Relaxed surfaces of Mg4VO5 (I4/m)

Miller indices refer to the conventional cell with roughly a = 6.8 Å, c = 4.3 Å. A slab's termination, or an adsorbate's site, needn't be the most stable one. Unless it was free, the lattice is the bulk crystal's, which may come from another functional.

A (001) slab (32 Mg, 40 O and 8 V atoms), relaxed in r2SCAN:
80
Lattice="9.4564 0 0 0 9.4564 0 0 0 20.9048" pbc="T T F"
O 0 0 7.241
O 4.728 4.728 7.241
V 4.728 0 7.266
Mg 1.894 0.939 7.322
O 6.662 0.96 7.281
O 3.768 1.933 7.281
Mg 8.517 1.894 7.322
O 0.96 2.795 7.281
Mg 5.667 2.834 7.322
Mg 2.834 3.789 7.322
O 7.523 3.768 7.281
V 0 4.728 7.266
O 1.933 5.688 7.281
Mg 6.622 5.667 7.322
Mg 3.789 6.622 7.322
O 8.497 6.662 7.281
O 5.688 7.523 7.281
Mg 0.939 7.562 7.322
O 2.795 8.496 7.281
Mg 7.563 8.518 7.322
V 0 0 9.397
O 4.728 0 9.363
Mg 6.625 0.943 9.391
O 1.927 0.952 9.408
Mg 3.786 1.897 9.39
O 8.504 1.927 9.409
Mg 0.943 2.831 9.39
O 5.68 2.801 9.409
O 2.801 3.776 9.408
Mg 7.559 3.785 9.391
O 0 4.728 9.363
V 4.728 4.728 9.397
Mg 1.897 5.671 9.391
O 6.655 5.68 9.408
Mg 8.514 6.625 9.39
O 3.776 6.655 9.409
O 0.952 7.53 9.409
Mg 5.671 7.559 9.39
Mg 2.831 8.514 9.391
O 7.53 8.504 9.408
O 0 0 11.542
V 4.728 0 11.507
Mg 1.897 0.943 11.514
O 6.655 0.952 11.496
O 3.776 1.927 11.496
Mg 8.514 1.897 11.514
O 0.952 2.801 11.496
Mg 5.671 2.831 11.514
Mg 2.831 3.785 11.514
O 7.53 3.776 11.496
V 0 4.728 11.507
O 4.728 4.728 11.542
O 1.927 5.68 11.496
Mg 6.625 5.671 11.514
Mg 3.786 6.625 11.514
O 8.504 6.655 11.496
O 5.68 7.53 11.496
Mg 0.943 7.559 11.514
O 2.801 8.504 11.496
Mg 7.559 8.514 11.514
V 0 0 13.639
Mg 6.622 0.939 13.582
O 1.933 0.96 13.623
Mg 3.789 1.894 13.583
O 8.497 1.933 13.623
Mg 0.939 2.834 13.583
O 5.688 2.795 13.623
O 2.795 3.768 13.623
Mg 7.563 3.789 13.582
V 4.728 4.728 13.639
Mg 1.894 5.667 13.582
O 6.662 5.688 13.623
Mg 8.517 6.622 13.583
O 3.768 6.662 13.623
O 0.96 7.523 13.623
Mg 5.667 7.562 13.583
Mg 2.834 8.518 13.582
O 7.523 8.496 13.623
O 4.728 0 13.664
O 0 4.728 13.664

A (001) slab with OH added as an adsorbate (1 H, 32 Mg, 41 O and 8 V atoms, net moment 1 μB), relaxed in r2SCAN with the first 40 atoms held:
82
Lattice="9.4564 0 0 0 9.4564 0 0 0 20.9048" pbc="T T F"
O 0 0 5.991
V 4.728 0 6.016
O 6.662 0.96 6.031
O 3.768 1.933 6.031
O 0.96 2.795 6.031
O 7.523 3.768 6.031
V 0 4.728 6.016
O 4.728 4.728 5.991
O 1.933 5.688 6.031
O 8.497 6.662 6.031
O 5.688 7.523 6.031
O 2.795 8.496 6.031
Mg 1.894 0.939 6.072
Mg 8.517 1.894 6.072
Mg 5.667 2.834 6.072
Mg 2.834 3.789 6.072
Mg 6.622 5.667 6.072
Mg 3.789 6.622 6.072
Mg 0.939 7.562 6.072
Mg 7.563 8.518 6.072
V 0 0 8.147
O 4.728 0 8.113
Mg 6.625 0.943 8.141
Mg 3.786 1.897 8.14
Mg 0.943 2.831 8.14
Mg 7.559 3.785 8.141
O 0 4.728 8.113
V 4.728 4.728 8.147
Mg 1.897 5.671 8.141
Mg 8.514 6.625 8.14
Mg 5.671 7.559 8.14
Mg 2.831 8.514 8.141
O 1.927 0.952 8.158
O 8.504 1.927 8.159
O 5.68 2.801 8.159
O 2.801 3.776 8.158
O 6.655 5.68 8.158
O 3.776 6.655 8.159
O 0.952 7.53 8.159
O 7.53 8.504 8.158
O 6.651 0.957 10.241
O 3.771 1.924 10.249
O 0.95 2.804 10.241
O 1.928 5.677 10.247
O 8.503 6.652 10.241
O 5.684 7.534 10.249
O 2.807 8.502 10.241
V 4.727 0 10.256
O 9.455 0.002 10.322
Mg 1.885 0.935 10.251
Mg 8.517 1.89 10.268
Mg 5.672 2.833 10.263
Mg 2.829 3.784 10.263
O 7.53 3.776 10.251
V 0 4.73 10.254
O 4.729 4.728 10.294
Mg 6.63 5.675 10.265
Mg 3.784 6.626 10.263
Mg 0.939 7.565 10.265
Mg 7.571 8.519 10.252
O 1.864 0.926 12.317
Mg 6.623 0.951 12.33
Mg 3.783 1.891 12.327
Mg 0.93 2.838 12.326
Mg 7.562 3.795 12.335
Mg 1.893 5.668 12.334
Mg 8.532 6.625 12.341
O 0.953 7.537 12.339
Mg 5.669 7.565 12.327
Mg 2.824 8.504 12.342
O 7.589 8.539 12.317
O 4.726 0.001 12.413
O 8.505 1.916 12.373
O 5.69 2.797 12.37
O 2.793 3.752 12.372
O 0 4.727 12.409
V 4.728 4.73 12.392
O 6.664 5.708 12.374
O 3.767 6.659 12.369
V 0.002 9.451 12.543
O 0.043 9.375 14.392
H 9.135 0.692 14.835

A (001) slab with OH added as an adsorbate (1 H, 32 Mg, 41 O and 8 V atoms, net moment 0.3 μB), relaxed in r2SCAN with the first 40 atoms held:
82
Lattice="9.4564 0 0 0 9.4564 0 0 0 20.9048" pbc="T T F"
O 0 0 5.991
V 4.728 0 6.016
O 6.662 0.96 6.031
O 3.768 1.933 6.031
O 0.96 2.795 6.031
O 7.523 3.768 6.031
V 0 4.728 6.016
O 4.728 4.728 5.991
O 1.933 5.688 6.031
O 8.497 6.662 6.031
O 5.688 7.523 6.031
O 2.795 8.496 6.031
Mg 1.894 0.939 6.072
Mg 8.517 1.894 6.072
Mg 5.667 2.834 6.072
Mg 2.834 3.789 6.072
Mg 6.622 5.667 6.072
Mg 3.789 6.622 6.072
Mg 0.939 7.562 6.072
Mg 7.563 8.518 6.072
V 0 0 8.147
O 4.728 0 8.113
Mg 6.625 0.943 8.141
Mg 3.786 1.897 8.14
Mg 0.943 2.831 8.14
Mg 7.559 3.785 8.141
O 0 4.728 8.113
V 4.728 4.728 8.147
Mg 1.897 5.671 8.141
Mg 8.514 6.625 8.14
Mg 5.671 7.559 8.14
Mg 2.831 8.514 8.141
O 1.927 0.952 8.158
O 8.504 1.927 8.159
O 5.68 2.801 8.159
O 2.801 3.776 8.158
O 6.655 5.68 8.158
O 3.776 6.655 8.159
O 0.952 7.53 8.159
O 7.53 8.504 8.158
O 6.647 0.948 10.229
O 3.797 1.893 10.222
O 0.958 2.799 10.247
O 7.534 3.782 10.248
O 1.9 5.672 10.226
O 5.657 7.58 10.212
O 2.833 8.513 10.221
V 4.733 9.439 10.236
Mg 1.912 0.906 10.297
Mg 8.523 1.89 10.263
Mg 5.684 2.834 10.259
Mg 2.825 3.783 10.251
O 4.734 4.714 10.274
V 9.448 4.729 10.257
Mg 6.606 5.709 10.291
Mg 3.779 6.651 10.266
O 8.497 6.651 10.265
Mg 0.971 7.573 10.298
Mg 7.539 8.501 10.299
O 0.001 9.451 10.304
O 4.763 0.091 12.193
Mg 6.637 0.947 12.326
Mg 3.789 1.893 12.324
Mg 0.946 2.824 12.336
O 2.819 3.759 12.342
Mg 7.568 3.789 12.337
Mg 1.885 5.666 12.312
O 3.744 6.536 12.259
O 1.94 0.956 12.404
O 8.501 1.925 12.36
O 5.689 2.823 12.362
V 4.726 4.727 12.35
O 9.453 4.722 12.403
O 6.624 5.678 12.402
Mg 8.495 6.631 12.357
O 0.962 7.523 12.411
O 7.522 8.503 12.409
V 0.018 9.443 12.407
Mg 5.563 7.62 12.699
Mg 2.949 8.479 12.684
O 4.303 8.193 14.268
H 4.103 7.602 14.996

A (001) slab (48 Mg, 60 O and 12 V atoms), relaxed in r2SCAN:
120
Lattice="9.4563 0 0 0 9.4563 0 0 0 25.1345" pbc="T T F"
O 0 0 7.235
O 4.728 4.728 7.235
V 4.728 0 7.268
Mg 1.894 0.939 7.321
O 6.661 0.96 7.283
O 3.769 1.933 7.282
Mg 8.518 1.894 7.321
O 0.96 2.795 7.282
Mg 5.667 2.834 7.321
Mg 2.834 3.789 7.321
O 7.523 3.768 7.283
V 0 4.728 7.268
O 1.933 5.688 7.283
Mg 6.622 5.667 7.321
Mg 3.79 6.622 7.321
O 8.497 6.661 7.282
O 5.688 7.523 7.282
Mg 0.939 7.562 7.321
O 2.795 8.497 7.283
Mg 7.562 8.518 7.321
V 0 0 9.392
O 4.728 0 9.365
Mg 6.626 0.943 9.393
O 1.929 0.952 9.409
Mg 3.785 1.898 9.393
O 8.504 1.929 9.409
Mg 0.943 2.83 9.393
O 5.68 2.799 9.409
O 2.799 3.776 9.409
Mg 7.558 3.785 9.393
O 0 4.728 9.365
V 4.728 4.728 9.392
Mg 1.898 5.671 9.393
O 6.657 5.68 9.409
Mg 8.513 6.626 9.393
O 3.776 6.657 9.409
O 0.952 7.527 9.409
Mg 5.671 7.558 9.393
Mg 2.83 8.513 9.393
O 7.527 8.504 9.409
O 0 0 11.516
V 4.728 0 11.503
Mg 1.897 0.941 11.512
O 6.657 0.955 11.51
O 3.773 1.928 11.51
Mg 8.515 1.898 11.512
O 0.955 2.8 11.51
Mg 5.669 2.831 11.512
Mg 2.831 3.787 11.512
O 7.528 3.773 11.51
V 0 4.728 11.503
O 4.728 4.728 11.516
O 1.929 5.683 11.51
Mg 6.626 5.669 11.512
Mg 3.787 6.626 11.512
O 8.501 6.657 11.51
O 5.683 7.528 11.51
Mg 0.941 7.559 11.512
O 2.8 8.501 11.51
Mg 7.559 8.515 11.512
V 0 0 13.632
O 4.728 0 13.618
Mg 6.626 0.941 13.622
O 1.929 0.955 13.625
Mg 3.787 1.898 13.622
O 8.501 1.928 13.625
Mg 0.941 2.831 13.622
O 5.683 2.8 13.625
O 2.8 3.773 13.625
Mg 7.559 3.787 13.622
O 0 4.728 13.618
V 4.728 4.728 13.632
Mg 1.897 5.669 13.622
O 6.657 5.683 13.625
Mg 8.515 6.626 13.622
O 3.773 6.657 13.625
O 0.955 7.528 13.625
Mg 5.669 7.559 13.622
Mg 2.831 8.515 13.622
O 7.528 8.501 13.625
V 4.728 0 15.742
Mg 1.898 0.943 15.742
O 6.657 0.952 15.725
O 3.776 1.929 15.725
Mg 8.513 1.898 15.742
O 0.952 2.799 15.725
Mg 5.671 2.83 15.742
Mg 2.83 3.785 15.742
O 7.527 3.776 15.725
V 0 4.728 15.742
O 1.929 5.68 15.725
Mg 6.626 5.671 15.742
Mg 3.785 6.626 15.742
O 8.504 6.657 15.725
O 5.68 7.527 15.725
Mg 0.943 7.558 15.742
O 2.799 8.504 15.725
Mg 7.558 8.513 15.742
O 0 0 15.77
O 4.728 4.728 15.77
Mg 6.622 0.939 17.813
Mg 3.79 1.894 17.814
Mg 0.939 2.834 17.814
Mg 7.562 3.789 17.813
Mg 1.894 5.667 17.813
Mg 8.518 6.622 17.814
Mg 5.667 7.562 17.814
Mg 2.834 8.518 17.813
V 0 0 17.866
O 4.728 0 17.899
O 1.933 0.96 17.852
O 8.497 1.933 17.852
O 5.688 2.795 17.852
O 2.795 3.768 17.852
O 0 4.728 17.899
V 4.728 4.728 17.866
O 6.661 5.688 17.852
O 3.769 6.661 17.852
O 0.96 7.523 17.852
O 7.523 8.497 17.852

A (001) slab with OH added as an adsorbate (1 H, 48 Mg, 61 O and 12 V atoms, net moment 1 μB), relaxed in r2SCAN with the first 60 atoms held:
122
Lattice="9.4563 0 0 0 9.4563 0 0 0 25.1345" pbc="T T F"
O 0 0 5.985
V 4.728 0 6.018
O 6.661 0.96 6.033
O 3.769 1.933 6.032
O 0.96 2.795 6.032
O 7.523 3.768 6.033
V 0 4.728 6.018
O 4.728 4.728 5.985
O 1.933 5.688 6.033
O 8.497 6.661 6.032
O 5.688 7.523 6.032
O 2.795 8.497 6.033
Mg 1.894 0.939 6.071
Mg 8.518 1.894 6.071
Mg 5.667 2.834 6.071
Mg 2.834 3.789 6.071
Mg 6.622 5.667 6.071
Mg 3.79 6.622 6.071
Mg 0.939 7.562 6.071
Mg 7.562 8.518 6.071
V 0 0 8.142
O 4.728 0 8.115
Mg 6.626 0.943 8.143
Mg 3.785 1.898 8.143
Mg 0.943 2.83 8.143
Mg 7.558 3.785 8.143
O 0 4.728 8.115
V 4.728 4.728 8.142
Mg 1.898 5.671 8.143
Mg 8.513 6.626 8.143
Mg 5.671 7.558 8.143
Mg 2.83 8.513 8.143
O 1.929 0.952 8.159
O 8.504 1.929 8.159
O 5.68 2.799 8.159
O 2.799 3.776 8.159
O 6.657 5.68 8.159
O 3.776 6.657 8.159
O 0.952 7.527 8.159
O 7.527 8.504 8.159
O 0 0 10.266
V 4.728 0 10.253
Mg 1.897 0.941 10.262
O 6.657 0.955 10.26
O 3.773 1.928 10.26
Mg 8.515 1.898 10.262
O 0.955 2.8 10.26
Mg 5.669 2.831 10.262
Mg 2.831 3.787 10.262
O 7.528 3.773 10.26
V 0 4.728 10.253
O 4.728 4.728 10.266
O 1.929 5.683 10.26
Mg 6.626 5.669 10.262
Mg 3.787 6.626 10.262
O 8.501 6.657 10.26
O 5.683 7.528 10.26
Mg 0.941 7.559 10.262
O 2.8 8.501 10.26
Mg 7.559 8.515 10.262
V 0 0 12.385
O 4.728 0 12.367
Mg 6.624 0.944 12.371
O 1.926 0.953 12.372
Mg 3.787 1.897 12.371
O 8.502 1.927 12.374
Mg 0.94 2.833 12.371
O 5.682 2.801 12.373
O 2.8 3.772 12.373
Mg 7.559 3.787 12.374
O 0 4.728 12.365
V 4.728 4.729 12.381
Mg 1.898 5.669 12.373
O 6.656 5.684 12.374
Mg 8.516 6.623 12.371
O 3.775 6.656 12.373
O 0.954 7.53 12.373
Mg 5.67 7.559 12.372
Mg 2.832 8.513 12.371
O 7.53 8.504 12.372
V 4.727 0 14.49
Mg 1.887 0.935 14.476
O 6.653 0.958 14.469
O 3.771 1.926 14.477
Mg 8.517 1.891 14.495
O 0.95 2.802 14.468
Mg 5.672 2.832 14.49
Mg 2.828 3.783 14.489
O 7.528 3.776 14.479
V 0 4.729 14.487
O 4.73 4.728 14.521
O 1.931 5.677 14.474
Mg 6.631 5.676 14.492
Mg 3.784 6.627 14.49
O 8.503 6.654 14.468
O 5.685 7.532 14.477
Mg 0.94 7.564 14.491
O 2.805 8.501 14.468
Mg 7.57 8.519 14.477
O -0.001 0.001 14.551
O 1.864 0.925 16.542
O 7.589 8.539 16.543
O 4.726 0.001 16.648
Mg 6.624 0.952 16.559
Mg 3.783 1.891 16.555
O 8.505 1.916 16.6
Mg 0.93 2.837 16.555
O 5.689 2.797 16.597
O 2.793 3.751 16.599
Mg 7.563 3.795 16.565
O 0 4.727 16.644
V 4.728 4.73 16.619
Mg 1.893 5.667 16.563
O 6.664 5.708 16.602
Mg 8.533 6.625 16.57
O 3.767 6.659 16.596
O 0.953 7.535 16.565
Mg 5.669 7.566 16.556
Mg 2.823 8.504 16.571
V 0.002 9.45 16.767
O 0.044 9.373 18.617
H 9.13 0.686 19.062

A (001) slab with OH added as an adsorbate (1 H, 48 Mg, 61 O and 12 V atoms, net moment 0.4 μB), relaxed in r2SCAN with the first 60 atoms held:
122
Lattice="9.4563 0 0 0 9.4563 0 0 0 25.1345" pbc="T T F"
O 0 0 5.985
V 4.728 0 6.018
O 6.661 0.96 6.033
O 3.769 1.933 6.032
O 0.96 2.795 6.032
O 7.523 3.768 6.033
V 0 4.728 6.018
O 4.728 4.728 5.985
O 1.933 5.688 6.033
O 8.497 6.661 6.032
O 5.688 7.523 6.032
O 2.795 8.497 6.033
Mg 1.894 0.939 6.071
Mg 8.518 1.894 6.071
Mg 5.667 2.834 6.071
Mg 2.834 3.789 6.071
Mg 6.622 5.667 6.071
Mg 3.79 6.622 6.071
Mg 0.939 7.562 6.071
Mg 7.562 8.518 6.071
V 0 0 8.142
O 4.728 0 8.115
Mg 6.626 0.943 8.143
Mg 3.785 1.898 8.143
Mg 0.943 2.83 8.143
Mg 7.558 3.785 8.143
O 0 4.728 8.115
V 4.728 4.728 8.142
Mg 1.898 5.671 8.143
Mg 8.513 6.626 8.143
Mg 5.671 7.558 8.143
Mg 2.83 8.513 8.143
O 1.929 0.952 8.159
O 8.504 1.929 8.159
O 5.68 2.799 8.159
O 2.799 3.776 8.159
O 6.657 5.68 8.159
O 3.776 6.657 8.159
O 0.952 7.527 8.159
O 7.527 8.504 8.159
O 0 0 10.266
V 4.728 0 10.253
Mg 1.897 0.941 10.262
O 6.657 0.955 10.26
O 3.773 1.928 10.26
Mg 8.515 1.898 10.262
O 0.955 2.8 10.26
Mg 5.669 2.831 10.262
Mg 2.831 3.787 10.262
O 7.528 3.773 10.26
V 0 4.728 10.253
O 4.728 4.728 10.266
O 1.929 5.683 10.26
Mg 6.626 5.669 10.262
Mg 3.787 6.626 10.262
O 8.501 6.657 10.26
O 5.683 7.528 10.26
Mg 0.941 7.559 10.262
O 2.8 8.501 10.26
Mg 7.559 8.515 10.262
V 0.002 0.001 12.378
O 4.725 -0.001 12.369
Mg 6.62 0.944 12.373
O 1.926 0.958 12.378
Mg 3.789 1.904 12.386
O 8.502 1.921 12.359
Mg 0.95 2.821 12.357
O 5.679 2.801 12.376
O 2.804 3.774 12.371
Mg 7.546 3.782 12.369
O 0.001 4.732 12.382
V 4.729 4.725 12.389
Mg 1.913 5.67 12.369
O 6.655 5.682 12.369
Mg 8.507 6.631 12.36
O 3.775 6.657 12.375
O 0.955 7.53 12.367
Mg 5.67 7.551 12.376
Mg 2.831 8.523 12.378
O 7.531 8.499 12.37
O 0.925 2.858 14.43
O 7.56 3.785 14.444
O 8.529 6.613 14.445
V 4.721 0 14.492
O 6.633 0.945 14.452
Mg 1.877 0.981 14.523
O 3.767 1.928 14.496
Mg 8.508 1.922 14.489
Mg 5.7 2.843 14.533
Mg 2.812 3.774 14.53
V 0.006 4.707 14.464
O 4.73 4.721 14.535
Mg 6.641 5.633 14.526
O 1.922 5.674 14.456
Mg 3.796 6.62 14.493
O 5.689 7.522 14.474
Mg 0.957 7.56 14.482
O 2.802 8.51 14.477
Mg 7.554 8.511 14.475
O 0.006 9.443 14.499
O 0.033 4.816 16.409
Mg 6.617 0.937 16.543
O 8.475 1.813 16.484
O 1.898 0.953 16.63
Mg 3.769 1.904 16.589
O 5.693 2.792 16.64
O 2.787 3.774 16.639
V 4.747 4.715 16.64
Mg 1.91 5.675 16.554
O 6.674 5.684 16.632
Mg 8.517 6.624 16.553
O 3.773 6.657 16.588
O 0.961 7.545 16.587
Mg 5.674 7.551 16.566
Mg 2.838 8.517 16.567
O 7.545 8.486 16.565
O 4.726 9.45 16.637
V 9.454 9.454 16.578
Mg 0.835 2.884 16.939
Mg 7.675 3.75 16.909
O 9.029 3.477 18.495
H 8.833 2.9 19.235

A (001) slab (32 Mg, 40 O and 8 V atoms), relaxed in RPBE:
80
Lattice="9.6547 0 0 0 9.6547 0 0 0 21.0277" pbc="T T F"
O 0 0 7.245
O 4.827 4.827 7.245
V 4.827 0 7.283
Mg 1.935 0.958 7.321
O 6.794 0.978 7.277
Mg 8.697 1.935 7.321
O 3.85 1.966 7.277
O 0.977 2.861 7.277
Mg 5.785 2.892 7.321
O 7.688 3.85 7.277
Mg 2.892 3.869 7.321
V 0 4.827 7.283
O 1.966 5.805 7.277
Mg 6.762 5.785 7.321
Mg 3.869 6.763 7.321
O 8.677 6.794 7.277
Mg 0.958 7.72 7.321
O 5.805 7.688 7.277
O 2.861 8.677 7.277
Mg 7.72 8.697 7.321
V 0 0 9.435
O 4.827 0 9.407
O 1.959 0.97 9.45
Mg 6.765 0.961 9.429
Mg 3.867 1.938 9.429
O 8.684 1.959 9.45
Mg 0.961 2.889 9.429
O 5.798 2.868 9.45
O 2.868 3.857 9.45
Mg 7.717 3.866 9.429
O 0 4.827 9.407
V 4.827 4.827 9.435
Mg 1.938 5.788 9.429
O 6.786 5.798 9.45
O 3.857 6.786 9.45
Mg 8.694 6.765 9.429
O 0.97 7.696 9.45
Mg 5.788 7.717 9.429
Mg 2.89 8.694 9.429
O 7.696 8.684 9.45
O 0 0 11.621
V 4.827 0 11.593
Mg 1.938 0.961 11.599
O 6.786 0.97 11.578
Mg 8.694 1.938 11.599
O 3.857 1.959 11.578
O 0.97 2.868 11.578
Mg 5.788 2.889 11.599
Mg 2.89 3.866 11.599
O 7.696 3.857 11.578
V 0 4.827 11.593
O 4.827 4.827 11.621
O 1.959 5.798 11.578
Mg 6.765 5.788 11.599
Mg 3.867 6.765 11.599
O 8.684 6.786 11.578
Mg 0.961 7.717 11.599
O 5.798 7.696 11.578
O 2.868 8.684 11.578
Mg 7.717 8.694 11.599
V 0 0 13.744
Mg 6.762 0.958 13.707
Mg 3.869 1.935 13.707
Mg 0.958 2.892 13.707
Mg 7.72 3.869 13.707
V 4.827 4.827 13.744
Mg 1.935 5.785 13.707
Mg 8.697 6.763 13.707
Mg 5.785 7.72 13.707
Mg 2.892 8.697 13.707
O 4.827 0 13.783
O 1.966 0.978 13.75
O 8.677 1.966 13.75
O 5.805 2.861 13.75
O 2.861 3.85 13.75
O 0 4.827 13.783
O 6.794 5.805 13.75
O 3.85 6.794 13.75
O 0.977 7.688 13.75
O 7.688 8.677 13.75

A (001) slab with H added as an adsorbate (1 H, 32 Mg, 40 O and 8 V atoms, net moment 0.3 μB), relaxed in RPBE with the first 40 atoms held:
81
Lattice="9.6547 0 0 0 9.6547 0 0 0 21.0277" pbc="T T F"
O 0 0 5.995
V 4.827 0 6.033
O 6.794 0.978 6.027
O 3.85 1.966 6.027
O 0.977 2.861 6.027
O 7.688 3.85 6.027
V 0 4.827 6.033
O 4.827 4.827 5.995
O 1.966 5.805 6.027
O 8.677 6.794 6.027
O 5.805 7.688 6.027
O 2.861 8.677 6.027
Mg 1.935 0.958 6.071
Mg 8.697 1.935 6.071
Mg 5.785 2.892 6.071
Mg 2.892 3.869 6.071
Mg 6.762 5.785 6.071
Mg 3.869 6.763 6.071
Mg 0.958 7.72 6.071
Mg 7.72 8.697 6.071
V 0 0 8.185
O 4.827 0 8.157
O 1.959 0.97 8.2
Mg 6.765 0.961 8.179
Mg 3.867 1.938 8.179
O 8.684 1.959 8.2
Mg 0.961 2.889 8.179
O 5.798 2.868 8.2
O 2.868 3.857 8.2
Mg 7.717 3.866 8.179
O 0 4.827 8.157
V 4.827 4.827 8.185
Mg 1.938 5.788 8.179
O 6.786 5.798 8.2
O 3.857 6.786 8.2
Mg 8.694 6.765 8.179
O 0.97 7.696 8.2
Mg 5.788 7.717 8.179
Mg 2.89 8.694 8.179
O 7.696 8.684 8.2
V 4.827 0 10.345
O 6.779 0.966 10.325
O 3.858 1.946 10.325
O 0.967 2.876 10.325
O 7.708 3.857 10.324
V 0 4.827 10.346
O 4.827 4.827 10.318
O 1.946 5.798 10.324
O 8.688 6.779 10.325
O 5.797 7.708 10.325
O 2.875 8.688 10.325
O 0 0 10.366
Mg 1.943 0.967 10.354
Mg 8.688 1.942 10.354
Mg 5.776 2.913 10.36
Mg 2.913 3.879 10.359
Mg 6.741 5.776 10.359
Mg 3.878 6.742 10.36
Mg 0.967 7.712 10.354
Mg 7.712 8.688 10.354
V 0 0 12.486
O 4.827 0 12.517
O 1.958 0.976 12.497
Mg 6.756 0.961 12.457
Mg 3.874 1.954 12.478
O 8.68 1.958 12.497
Mg 0.962 2.899 12.458
O 5.803 2.867 12.471
O 2.871 3.854 12.471
Mg 7.7 3.871 12.478
O 0 4.827 12.517
Mg 1.955 5.783 12.478
O 6.783 5.801 12.471
O 3.851 6.788 12.471
Mg 8.692 6.756 12.458
O 0.975 7.697 12.497
Mg 5.781 7.7 12.478
Mg 2.899 8.693 12.457
O 7.697 8.678 12.497
V 4.827 4.827 12.74
H 4.827 4.827 14.47
